Relaxed structures from a DFT study of an adlayer of acac on Co/Si-terminated CoSi2(110)

They can include metastable forms and reference structures, such as a clean host or a free molecule. Learned potentials proposed many of the starting structures, and made any amorphous part.

A slab (C25Co30H35O10Si60), relaxed in rev-vdW-DF2 with the first 54 atoms held:
160
Lattice="11.3475 0 0 -3.7825 10.6985 0 0 0 30" pbc="T T F"
Co 0 0 6
Si 6.935 0.446 6
Si 9.456 1.337 6
Co 5.043 1.783 6
Si 0.63 2.229 6
Si 3.152 3.12 6
Co -1.261 3.566 6
Si 5.674 4.012 6
Si 8.195 4.904 6
Co 3.783 5.349 6
Si -0.63 5.795 6
Si 1.891 6.687 6
Co -2.522 7.132 6
Si 4.413 7.578 6
Si 6.935 8.47 6
Co 2.522 8.915 6
Si -1.891 9.361 6
Si 0.63 10.253 6
Si 1.261 0.446 7.891
Co 8.195 0.892 7.891
Si 3.783 1.337 7.891
Si 6.304 2.229 7.891
Co 1.891 2.675 7.891
Si 8.826 3.12 7.891
Si 0 4.012 7.891
Co 6.935 4.458 7.891
Si 2.522 4.904 7.891
Si 5.043 5.795 7.891
Co 0.63 6.241 7.891
Si 7.565 6.687 7.891
Si -1.261 7.578 7.891
Co 5.674 8.024 7.891
Si 1.261 8.47 7.891
Si 3.782 9.361 7.891
Co -0.63 9.807 7.891
Si 6.304 10.253 7.891
Co 0 0 9.783
Si 6.935 0.446 9.783
Si 9.456 1.337 9.783
Co 5.043 1.783 9.783
Si 0.63 2.229 9.783
Si 3.152 3.12 9.783
Co -1.261 3.566 9.783
Si 5.674 4.012 9.783
Si 8.195 4.904 9.783
Co 3.783 5.349 9.783
Si -0.63 5.795 9.783
Si 1.891 6.687 9.783
Co -2.522 7.132 9.783
Si 4.413 7.578 9.783
Si 6.935 8.47 9.783
Co 2.522 8.915 9.783
Si -1.891 9.361 9.783
Si 0.63 10.253 9.783
Co 8.238 0.894 11.57
Si 3.718 1.312 11.57
Si 2.474 4.886 11.578
Si 7.513 6.656 11.636
Si 1.203 8.451 11.584
Co -0.619 9.814 11.627
Si 1.218 0.414 11.712
Si 6.314 2.134 11.669
Si 8.833 3.088 11.671
Si -0.073 4.015 11.71
Si 5.016 5.788 11.708
Si -1.293 7.59 11.665
Co 5.584 8.007 11.738
Si 3.743 9.412 11.68
Si 6.303 10.275 11.675
Co 1.894 2.692 11.824
Co 6.854 4.396 11.799
Co 0.653 6.225 11.78
Co 4.957 1.259 13.431
Si 0.423 2.186 13.37
Co 3.621 5.276 13.4
Si -0.779 5.814 13.428
Si 6.97 8.543 13.354
Co 2.198 9.198 13.443
Si -1.928 9.346 13.441
Si 7.07 0.477 13.519
Si 9.339 1.288 13.546
Si 5.485 3.71 13.474
Si 8.215 4.888 13.454
Co 8.752 7.193 13.533
Si 4.135 7.626 13.49
Si 3.301 2.861 13.718
Co 9.982 3.537 13.687
Co 7.494 10.683 13.672
Si 1.838 6.948 13.758
Si 0.237 10.002 14.261
H 1.888 1.169 14.909
H 0.71 4.582 14.894
O 7.861 5.969 14.887
O 6.101 4.073 15.04
O 5.008 7.863 14.965
O 3.153 3.182 15.488
O 1.799 6.751 15.555
O 9.987 3.441 15.704
O 7.54 10.628 15.698
C 1.654 1.486 15.932
C 0.447 4.887 15.912
O -0.279 9.768 15.911
H 4.246 9.97 16.121
C 7.795 5.95 16.211
C 6.516 3.857 16.258
C 4.812 7.95 16.303
C 2.427 2.534 16.385
H 4.569 5.881 16.404
C 1.116 5.995 16.393
C 0.628 0.692 16.485
C -0.627 4.143 16.471
H -1.927 7.288 16.55
H 7.841 8.053 16.512
H 5.851 0.006 16.64
H 6.996 1.841 16.615
H 5.247 2.167 16.555
H 5.911 9.742 16.592
H 2.135 8.953 16.682
C 4.894 9.358 16.772
C 6.208 2.56 16.911
C 7.243 4.871 16.887
C 8.371 7.149 16.869
C 4.653 6.792 17.005
C 0.239 9.754 17.142
C 1.722 9.83 17.208
C 2.628 2.983 17.794
H 3.228 3.901 17.837
C 1.126 6.48 17.808
H -1.704 9.506 17.826
H 4.613 9.501 17.817
C 0.187 0.706 17.923
C -1.011 4.166 17.928
H 10.605 1.295 18
H 6.208 2.655 18.005
H 7.354 4.828 17.97
H 0.259 7.136 18.002
H 2.034 7.074 17.967
H 8.306 7.099 17.964
H 9.501 3.474 18.085
H -1.324 5.176 18.233
C -0.67 9.61 18.159
H 2.119 9.872 18.225
H 1.676 3.143 18.314
H 7.52 10.383 18.253
H 3.163 2.195 18.352
C 4.675 6.541 18.437
H 1.112 5.657 18.531
H 0.937 1.121 18.602
H -0.175 3.882 18.583
O 4.545 5.373 18.841
H 5.812 8.222 19.24
C 4.908 7.635 19.462
H 4.06 8.338 19.494
C -0.542 9.507 19.602
H 1.477 8.853 20.067
H 1.277 10.62 20.068
O -1.561 9.277 20.271
C 0.785 9.67 20.325
H 5.011 7.166 20.447
H 0.593 9.64 21.404

A slab (C25Co30H35O10Si60), relaxed in rev-vdW-DF2 with the first 54 atoms held:
160
Lattice="11.3475 0 0 -3.7825 10.6985 0 0 0 30" pbc="T T F"
Co 0 0 6
Si 6.935 0.446 6
Si 9.456 1.337 6
Co 5.043 1.783 6
Si 0.63 2.229 6
Si 3.152 3.12 6
Co -1.261 3.566 6
Si 5.674 4.012 6
Si 8.195 4.904 6
Co 3.783 5.349 6
Si -0.63 5.795 6
Si 1.891 6.687 6
Co -2.522 7.132 6
Si 4.413 7.578 6
Si 6.935 8.47 6
Co 2.522 8.915 6
Si -1.891 9.361 6
Si 0.63 10.253 6
Si 1.261 0.446 7.891
Co 8.195 0.892 7.891
Si 3.783 1.337 7.891
Si 6.304 2.229 7.891
Co 1.891 2.675 7.891
Si 8.826 3.12 7.891
Si 0 4.012 7.891
Co 6.935 4.458 7.891
Si 2.522 4.904 7.891
Si 5.043 5.795 7.891
Co 0.63 6.241 7.891
Si 7.565 6.687 7.891
Si -1.261 7.578 7.891
Co 5.674 8.024 7.891
Si 1.261 8.47 7.891
Si 3.782 9.361 7.891
Co -0.63 9.807 7.891
Si 6.304 10.253 7.891
Co 0 0 9.783
Si 6.935 0.446 9.783
Si 9.456 1.337 9.783
Co 5.043 1.783 9.783
Si 0.63 2.229 9.783
Si 3.152 3.12 9.783
Co -1.261 3.566 9.783
Si 5.674 4.012 9.783
Si 8.195 4.904 9.783
Co 3.783 5.349 9.783
Si -0.63 5.795 9.783
Si 1.891 6.687 9.783
Co -2.522 7.132 9.783
Si 4.413 7.578 9.783
Si 6.935 8.47 9.783
Co 2.522 8.915 9.783
Si -1.891 9.361 9.783
Si 0.63 10.253 9.783
Si 3.783 1.327 11.649
Si 0.046 4.068 11.594
Si 2.486 4.907 11.615
Si 5.042 5.816 11.63
Co 0.639 6.264 11.575
Si 7.545 6.668 11.629
Si -1.219 7.571 11.618
Si 1.224 0.413 11.72
Si 6.272 2.232 11.685
Si 8.827 3.111 11.667
Co 5.646 8.027 11.729
Si 1.289 8.458 11.687
Si 3.75 9.328 11.719
Co -0.651 9.808 11.708
Si 6.32 10.242 11.691
Co 8.216 0.882 11.767
Co 1.883 2.644 11.766
Co 6.946 4.439 11.768
Si 6.809 0.411 13.374
Co -1.155 3.628 13.389
Si 5.51 4.069 13.413
Co 3.718 5.403 13.417
Co -2.467 7.111 13.406
Si 7.078 8.409 13.412
Si 0.666 10.251 13.401
Si 0.537 2.156 13.488
Si 3.245 3.168 13.454
Si -0.569 5.824 13.546
Si 1.813 6.677 13.509
Si -1.904 9.277 13.546
Si 9.551 1.431 13.586
Co 4.995 1.722 13.618
Si 8.332 4.932 13.586
Si 4.353 7.535 13.568
Co 7.53 10.605 13.626
Co 2.449 8.914 13.671
H 4.566 10.143 14.832
H 6.906 2.83 14.866
H 2.258 1.308 14.985
O 2.795 3.709 15.139
O 5.297 7.826 15.058
O -1.093 9.622 15.087
O 9.232 1.732 15.354
C 1.405 1.881 15.41
O 8.104 4.953 15.375
O 4.843 1.738 15.604
O -3.718 10.683 15.605
H -1.685 7.148 15.74
O 2.489 8.941 15.663
C 1.77 3.206 15.778
C 6.535 3.295 15.787
C 4.184 10.531 15.783
H 0.723 5.006 16.022
C 0.593 0.957 16.199
C 8.54 1.008 16.215
C 7.271 4.388 16.216
H 3.671 6.191 16.204
C -0.97 9.054 16.305
C 5.451 2.573 16.352
C 5.278 7.541 16.37
C 3.197 9.699 16.39
H 7.314 8.132 16.496
C 1.016 4.132 16.639
C -1.353 7.774 16.578
H 0.394 10.624 16.685
C 4.357 6.678 16.907
H 6.178 9.351 17.034
H 0.105 3.7 17.061
C 6.381 8.27 17.068
C -0.293 9.986 17.257
H 1.67 4.533 17.434
H 7.425 6.066 17.509
C 8.461 1.575 17.6
H 8.915 2.573 17.616
C 7.247 4.99 17.577
C 0.464 1.081 17.688
C 4.906 2.731 17.741
H -1.022 10.65 17.744
H 4.289 3.645 17.8
C -1.246 7.062 17.846
H -0.328 1.8 17.942
O -1.221 5.824 17.864
C 2.952 9.673 17.874
H 7.426 1.652 17.954
H 4.254 1.878 17.967
H 0.251 9.451 18.037
H 0.205 0.107 18.126
H 1.385 1.475 18.139
H 6.306 4.792 18.095
H 6.541 7.952 18.099
H 2.418 8.749 18.132
H 8.084 4.583 18.167
H 2.335 10.533 18.182
H 8.994 0.925 18.312
C 4.115 6.324 18.29
H 3.893 9.727 18.436
H 5.685 2.812 18.511
O 3.297 5.421 18.559
C -1.243 7.787 19.188
H -1.72 8.776 19.158
H 4.89 8.081 19.38
C 4.793 6.993 19.479
H -0.209 7.91 19.548
H 5.805 6.581 19.625
H -1.76 7.143 19.912
H 4.201 6.755 20.37

A slab (C30Co30H42O12Si60), relaxed in rev-vdW-DF2 with the first 54 atoms held:
174
Lattice="11.3475 0 0 -3.7825 10.6985 0 0 0 30" pbc="T T F"
Co 0 0 6
Si 6.935 0.446 6
Si 9.456 1.337 6
Co 5.043 1.783 6
Si 0.63 2.229 6
Si 3.152 3.12 6
Co -1.261 3.566 6
Si 5.674 4.012 6
Si 8.195 4.904 6
Co 3.783 5.349 6
Si -0.63 5.795 6
Si 1.891 6.687 6
Co -2.522 7.132 6
Si 4.413 7.578 6
Si 6.935 8.47 6
Co 2.522 8.915 6
Si -1.891 9.361 6
Si 0.63 10.253 6
Si 1.261 0.446 7.891
Co 8.195 0.892 7.891
Si 3.783 1.337 7.891
Si 6.304 2.229 7.891
Co 1.891 2.675 7.891
Si 8.826 3.12 7.891
Si 0 4.012 7.891
Co 6.935 4.458 7.891
Si 2.522 4.904 7.891
Si 5.043 5.795 7.891
Co 0.63 6.241 7.891
Si 7.565 6.687 7.891
Si -1.261 7.578 7.891
Co 5.674 8.024 7.891
Si 1.261 8.47 7.891
Si 3.782 9.361 7.891
Co -0.63 9.807 7.891
Si 6.304 10.253 7.891
Co 0 0 9.783
Si 6.935 0.446 9.783
Si 9.456 1.337 9.783
Co 5.043 1.783 9.783
Si 0.63 2.229 9.783
Si 3.152 3.12 9.783
Co -1.261 3.566 9.783
Si 5.674 4.012 9.783
Si 8.195 4.904 9.783
Co 3.783 5.349 9.783
Si -0.63 5.795 9.783
Si 1.891 6.687 9.783
Co -2.522 7.132 9.783
Si 4.413 7.578 9.783
Si 6.935 8.47 9.783
Co 2.522 8.915 9.783
Si -1.891 9.361 9.783
Si 0.63 10.253 9.783
Si 1.356 0.47 11.518
Si -1.197 7.608 11.541
Co 1.898 2.696 11.605
Si 3.81 9.392 11.627
Co -0.619 9.795 11.648
Si 3.85 1.347 11.694
Si 6.342 2.268 11.666
Si 0.004 3.994 11.676
Si 2.543 4.9 11.698
Si 5.007 5.775 11.688
Si 7.583 6.761 11.673
Co 5.626 7.998 11.708
Si 1.34 8.497 11.726
Si 6.361 10.212 11.668
Co 8.308 0.94 11.755
Si 8.924 3.161 11.785
Co 7.023 4.517 11.826
Co 0.619 6.228 11.802
Si 6.895 0.463 13.379
Si 5.553 4.033 13.412
Co -2.431 7.545 13.376
Co -3.319 10.435 13.411
Si 0.784 1.988 13.526
Si 3.135 3.017 13.459
Si 1.955 6.748 13.507
Si 4.393 7.454 13.515
Si 6.911 8.498 13.453
Si 0.681 10.31 13.455
Si 9.8 1.177 13.55
Co 5.092 1.816 13.643
Co -1.07 3.536 13.649
Si 8.355 5.19 13.56
Si -0.724 5.879 13.62
Co 2.711 9.011 13.573
Co 3.694 5.272 13.704
H 0.868 8.43 14.532
Si -1.385 9.876 14.551
H 7.242 2.947 14.723
H 1.194 4.41 14.72
O 5.832 7.964 14.847
O -1.358 8.143 14.907
O 8.877 0.723 14.98
C 0.983 7.482 15.124
O 7.985 5.32 15.285
C -0.426 7.009 15.274
O 5.202 1.74 15.645
O -0.976 3.553 15.645
O 2.871 8.672 15.579
C 6.93 3.286 15.716
O 3.484 4.978 15.679
C 1.259 4.22 15.797
H -0.159 0.851 16.022
H 7.7 9.357 16.037
H 8.185 7.678 16.075
C 1.992 7.905 16.083
O -1.579 10.635 16.079
C 7.43 4.488 16.154
C 6.121 7.918 16.205
C 9.073 0.597 16.312
C 5.966 2.457 16.362
C 0.047 3.811 16.384
C 2.51 4.492 16.373
C 7.481 8.396 16.517
H -1.725 5.903 16.607
H 4.438 6.754 16.589
H 0.948 10.306 16.626
H 3.311 10.65 16.561
C -0.868 6.573 16.65
C 10.449 0.795 16.831
C 5.25 7.32 17.046
C 8.003 0.25 17.083
H -0.049 6.069 17.156
C 2.78 0.004 17.296
H -1.149 7.452 17.252
H 0.077 8.91 17.285
H 10.489 1.717 17.406
C 0.274 9.975 17.433
C 2.122 7.549 17.528
H 6.951 10.685 17.51
C 7.396 4.975 17.566
H 7.776 5.998 17.63
H 7.68 8.459 17.589
H 2.775 6.677 17.651
C 5.77 2.408 17.846
C 2.831 4.179 17.803
H 1.223 1.237 17.861
H 2.897 3.085 17.92
C -0.2 3.743 17.878
H 10.075 3.581 18.044
H 6.384 4.95 17.985
H 1.167 7.304 18
H 5.253 1.482 18.114
H 3.772 4.658 18.086
H 2.592 8.387 18.063
C 2.114 0.739 18.231
H 5.146 3.251 18.172
H 8.025 4.327 18.197
H 6.719 2.469 18.388
H 0.372 2.96 18.397
H 0.073 4.679 18.383
H 0.782 10.105 18.39
C 7.924 0.156 18.534
H 2.066 4.525 18.506
C 5.336 7.215 18.503
H 6.312 9.145 18.895
H 8.991 1.955 19.137
O 4.711 6.314 19.078
O 3.198 10.234 19.053
C 6.118 8.18 19.37
H 9.887 0.48 19.48
C 8.875 0.907 19.453
C 2.336 0.978 19.651
H 7.082 7.725 19.654
H 4.431 0.645 20.144
O 1.564 1.758 20.23
H 5.544 8.333 20.293
H -0.365 9.902 20.303
C 3.431 0.295 20.445
H 8.46 0.875 20.468
H 3.283 0.528 21.505

A slab (C30Co30H42O12Si60), relaxed in rev-vdW-DF2 with the first 54 atoms held:
174
Lattice="11.3475 0 0 -3.7825 10.6985 0 0 0 30" pbc="T T F"
Co 0 0 6
Si 6.935 0.446 6
Si 9.456 1.337 6
Co 5.043 1.783 6
Si 0.63 2.229 6
Si 3.152 3.12 6
Co -1.261 3.566 6
Si 5.674 4.012 6
Si 8.195 4.904 6
Co 3.783 5.349 6
Si -0.63 5.795 6
Si 1.891 6.687 6
Co -2.522 7.132 6
Si 4.413 7.578 6
Si 6.935 8.47 6
Co 2.522 8.915 6
Si -1.891 9.361 6
Si 0.63 10.253 6
Si 1.261 0.446 7.891
Co 8.195 0.892 7.891
Si 3.783 1.337 7.891
Si 6.304 2.229 7.891
Co 1.891 2.675 7.891
Si 8.826 3.12 7.891
Si 0 4.012 7.891
Co 6.935 4.458 7.891
Si 2.522 4.904 7.891
Si 5.043 5.795 7.891
Co 0.63 6.241 7.891
Si 7.565 6.687 7.891
Si -1.261 7.578 7.891
Co 5.674 8.024 7.891
Si 1.261 8.47 7.891
Si 3.782 9.361 7.891
Co -0.63 9.807 7.891
Si 6.304 10.253 7.891
Co 0 0 9.783
Si 6.935 0.446 9.783
Si 9.456 1.337 9.783
Co 5.043 1.783 9.783
Si 0.63 2.229 9.783
Si 3.152 3.12 9.783
Co -1.261 3.566 9.783
Si 5.674 4.012 9.783
Si 8.195 4.904 9.783
Co 3.783 5.349 9.783
Si -0.63 5.795 9.783
Si 1.891 6.687 9.783
Co -2.522 7.132 9.783
Si 4.413 7.578 9.783
Si 6.935 8.47 9.783
Co 2.522 8.915 9.783
Si -1.891 9.361 9.783
Si 0.63 10.253 9.783
Si 2.497 4.872 11.623
Si 5.087 5.816 11.588
Si 7.533 6.677 11.605
Si -1.222 7.589 11.585
Si 1.244 0.413 11.681
Co 8.236 0.889 11.749
Si 3.783 1.347 11.663
Si 6.284 2.223 11.661
Si 8.85 3.127 11.689
Si -0.047 4.029 11.683
Co 6.954 4.429 11.727
Co 0.664 6.236 11.749
Co 5.633 8.035 11.727
Si 1.282 8.467 11.669
Si 3.754 9.333 11.695
Co -0.643 9.808 11.7
Si 6.34 10.25 11.681
Co 1.874 2.658 11.763
Si 6.826 0.42 13.338
Co 3.834 5.342 13.349
Si 0.449 2.207 13.373
Si 5.55 3.971 13.381
Si -0.781 5.842 13.405
Co -2.508 7.172 13.36
Si 7.068 8.469 13.379
Si 0.676 10.259 13.382
Si 3.242 3.158 13.54
Si 2.026 6.711 13.51
Si 9.523 1.32 13.584
Co 5.031 1.708 13.61
Co 10.027 3.589 13.616
Si 8.208 5.024 13.557
Si 4.37 7.522 13.588
Co 2.471 8.95 13.622
Si -1.875 9.277 13.59
Co -3.744 10.654 13.593
H 2.111 1.212 14.742
H 7.13 2.897 14.762
H 0.65 4.481 14.831
H 4.462 9.926 14.812
O 5.168 7.666 15.148
O -1.029 9.53 15.136
O 9.307 1.39 15.322
O 2.969 3.499 15.303
O 7.791 5.316 15.292
O 1.989 6.499 15.254
O 5.064 1.685 15.594
O -3.669 10.637 15.559
C 1.7 1.606 15.68
C 6.719 3.295 15.698
O 9.825 3.701 15.68
O 2.296 8.994 15.665
C 0.359 4.985 15.757
C 4.156 10.325 15.782
C 7.212 4.508 16.144
C 1.112 6.057 16.13
C 8.586 0.753 16.199
C 2.277 2.767 16.151
C 0.751 0.75 16.292
C 5.725 2.499 16.313
H 6.891 8.832 16.307
C -0.759 4.405 16.395
H -2.421 7.714 16.43
C 3.098 9.634 16.404
C 5.204 7.554 16.476
C -1.058 9.331 16.454
H 0.605 10.639 16.465
H 3.714 6.076 16.592
C -1.834 8.38 17.07
C 6.26 8.406 17.09
C 4.386 6.704 17.177
H 1.231 7.849 17.182
C -0.12 10.238 17.174
C 1.035 6.801 17.41
H 8.857 2.405 17.466
C 2.173 3.272 17.548
C 7.088 5.004 17.533
H 3.125 0.4 17.595
C 8.527 1.37 17.557
H 5.805 9.25 17.629
H 2.633 4.258 17.669
H 7.6 5.96 17.654
C 0.431 0.764 17.76
C 5.328 2.609 17.76
H 6.034 5.126 17.801
H 6.873 7.851 17.805
H 1.131 3.325 17.875
H 4.713 3.508 17.915
C -1.064 4.589 17.856
H 0.054 6.71 17.874
C 2.929 9.66 17.906
H 7.519 1.345 17.97
H -0.198 1.637 17.993
H 4.729 1.736 18.038
H -1.686 5.485 18.012
H 0.383 9.724 17.992
H 7.453 10.55 18.025
H 1.796 6.422 18.113
H 2.675 2.584 18.245
H 9.719 3.737 18.247
H 7.522 4.288 18.246
H 2.343 10.536 18.219
H 9.175 0.833 18.266
H 2.42 8.762 18.263
H 1.327 0.85 18.384
H 6.182 2.702 18.44
H 3.903 9.725 18.402
H -0.159 4.716 18.461
C -1.956 8.143 18.492
C 4.334 6.486 18.609
O 8.696 7.184 18.899
O 3.571 5.6 19.058
H -1.332 10.049 19.432
H 5.122 8.338 19.492
H 6.222 6.962 19.583
C 5.159 7.249 19.63
C -1.295 8.966 19.589
H -0.234 8.681 19.691
H -1.8 8.71 20.528
H 4.77 6.992 20.622

A slab (C30Co30H42O12Si60), relaxed in rev-vdW-DF2 with the first 54 atoms held:
174
Lattice="11.3475 0 0 -3.7825 10.6985 0 0 0 30" pbc="T T F"
Co 0 0 6
Si 6.935 0.446 6
Si 9.456 1.337 6
Co 5.043 1.783 6
Si 0.63 2.229 6
Si 3.152 3.12 6
Co -1.261 3.566 6
Si 5.674 4.012 6
Si 8.195 4.904 6
Co 3.783 5.349 6
Si -0.63 5.795 6
Si 1.891 6.687 6
Co -2.522 7.132 6
Si 4.413 7.578 6
Si 6.935 8.47 6
Co 2.522 8.915 6
Si -1.891 9.361 6
Si 0.63 10.253 6
Si 1.261 0.446 7.891
Co 8.195 0.892 7.891
Si 3.783 1.337 7.891
Si 6.304 2.229 7.891
Co 1.891 2.675 7.891
Si 8.826 3.12 7.891
Si 0 4.012 7.891
Co 6.935 4.458 7.891
Si 2.522 4.904 7.891
Si 5.043 5.795 7.891
Co 0.63 6.241 7.891
Si 7.565 6.687 7.891
Si -1.261 7.578 7.891
Co 5.674 8.024 7.891
Si 1.261 8.47 7.891
Si 3.782 9.361 7.891
Co -0.63 9.807 7.891
Si 6.304 10.253 7.891
Co 0 0 9.783
Si 6.935 0.446 9.783
Si 9.456 1.337 9.783
Co 5.043 1.783 9.783
Si 0.63 2.229 9.783
Si 3.152 3.12 9.783
Co -1.261 3.566 9.783
Si 5.674 4.012 9.783
Si 8.195 4.904 9.783
Co 3.783 5.349 9.783
Si -0.63 5.795 9.783
Si 1.891 6.687 9.783
Co -2.522 7.132 9.783
Si 4.413 7.578 9.783
Si 6.935 8.47 9.783
Co 2.522 8.915 9.783
Si -1.891 9.361 9.783
Si 0.63 10.253 9.783
Si 0.02 4.037 11.605
Si 2.491 4.886 11.592
Si 5.087 5.801 11.594
Si 7.535 6.671 11.613
Si -1.224 7.621 11.568
Si 1.215 0.412 11.719
Si 3.791 1.357 11.674
Si 6.272 2.235 11.686
Si 8.895 3.122 11.723
Co 0.615 6.234 11.67
Co 5.63 8.037 11.704
Si 1.28 8.466 11.666
Si 3.747 9.352 11.71
Co -0.646 9.829 11.71
Si 6.311 10.257 11.668
Co 8.225 0.912 11.794
Co 1.872 2.646 11.8
Co 6.983 4.426 11.758
Co 3.77 5.38 13.348
Si 6.811 0.418 13.384
Si 5.526 4.046 13.4
Si 1.973 6.687 13.412
Co -2.457 7.153 13.363
Si 7.081 8.409 13.351
Si 0.668 10.272 13.405
Si 0.574 2.094 13.545
Si 3.218 3.2 13.536
Co -1.084 3.612 13.492
Si 8.376 4.963 13.513
Si 4.368 7.519 13.542
Si 9.548 1.438 13.641
Co 5.01 1.736 13.644
Si -0.63 5.942 13.556
Co 2.448 8.91 13.639
Si -1.908 9.283 13.569
Co 7.509 10.59 13.594
H 7.063 2.881 14.767
H 4.55 10.039 14.802
H 2.18 1.126 14.872
O -0.194 4.938 14.976
O 5.231 7.701 15.063
O -1.092 9.601 15.118
O 2.876 3.514 15.301
O 8.175 5.067 15.293
O 9.222 1.628 15.424
C 1.456 1.698 15.5
O 7.546 10.614 15.529
O 4.99 1.804 15.643
O 2.46 8.854 15.61
C 6.738 3.31 15.719
C 4.172 10.406 15.762
H 0.3 7.315 15.859
C 2.112 2.821 16.078
C 0.581 0.78 16.22
C 8.531 0.86 16.246
C 7.432 4.421 16.158
C 5.692 2.601 16.345
C -0.181 5.291 16.295
H 3.652 6.045 16.314
H 1.669 6.328 16.35
C 5.193 7.485 16.385
H 6.717 8.956 16.403
C -1.096 9.423 16.446
C 3.184 9.574 16.363
H 0.716 10.501 16.397
H -2.525 7.878 16.469
C 0.605 6.521 16.558
H 10.048 3.603 16.719
C 4.331 6.597 16.973
C 6.191 8.315 17.112
C -1.902 8.527 17.092
C -0.093 10.303 17.104
C -0.797 4.46 17.177
H 3.247 0.582 17.344
C 2.046 3.247 17.491
C 7.402 4.99 17.526
H 2.398 4.277 17.624
H 8.022 5.888 17.588
H 0.505 6.882 17.583
C 0.33 0.778 17.694
C 8.422 1.317 17.659
H 6.913 7.694 17.655
H 8.859 2.306 17.82
C 5.314 2.777 17.79
H 6.372 5.246 17.803
C 2.922 9.488 17.841
H 1.044 3.144 17.904
H 4.676 3.668 17.897
H 5.713 8.956 17.866
H 7.382 1.324 17.996
H -0.301 1.632 17.992
H 2.313 8.599 18.045
H 0.304 9.863 18.017
H 7.38 10.549 17.965
H 4.744 1.904 18.131
H 2.698 2.591 18.092
H 2.38 10.377 18.194
H 8.954 0.618 18.325
H 1.258 0.861 18.271
H 7.781 4.27 18.267
H 6.178 2.924 18.444
C 4.111 6.4 18.395
H 3.853 9.441 18.418
C -2.052 8.342 18.525
C -0.784 4.434 18.636
O 3.109 5.753 18.764
O 8.518 7.464 18.95
O 10.026 3.461 19.201
H 0.948 5.59 19.26
H 6.092 6.818 19.298
H -0.614 6.447 19.367
H -1.328 10.235 19.414
C -0.119 5.476 19.497
C 5.019 6.926 19.495
C -1.332 9.153 19.595
H 4.836 7.998 19.671
H -0.283 8.827 19.69
H 4.753 6.39 20.414
H -0.231 5.167 20.543
H -1.835 8.944 20.546
